Relaxed point defects in Mg2CoNi3 (P63/mmc)

Each is one defect in a periodic cell, named by the atoms that it adds and removes. Nearby atoms may have rearranged, and its site needn't be the most stable one. Unless it was free, the lattice is the bulk crystal's, which may come from another functional.

One interstitial H atom (Co2HMg4Ni6, net moment 5.2 μB), relaxed in r2SCAN with the lattice free:
13
Lattice="2.4355 4.2184 0 2.4355 -4.2184 0 0 0 -7.7542" pbc="T T T"
Mg 2.435 -1.536 -7.346
H 2.435 1.277 -6.55
Ni 1.191 0.559 -5.869
Ni 3.678 0.559 -5.869
Ni 2.435 2.712 -5.869
Mg 2.435 -1.536 -4.455
Co 2.435 4.089 -3.923
Mg 2.435 1.277 -3.511
Ni 2.435 -2.921 -2.021
Ni 1.235 -0.843 -2.021
Ni 3.635 -0.843 -2.021
Mg 2.435 1.277 -0.717
Co 2.435 4.089 -0.109
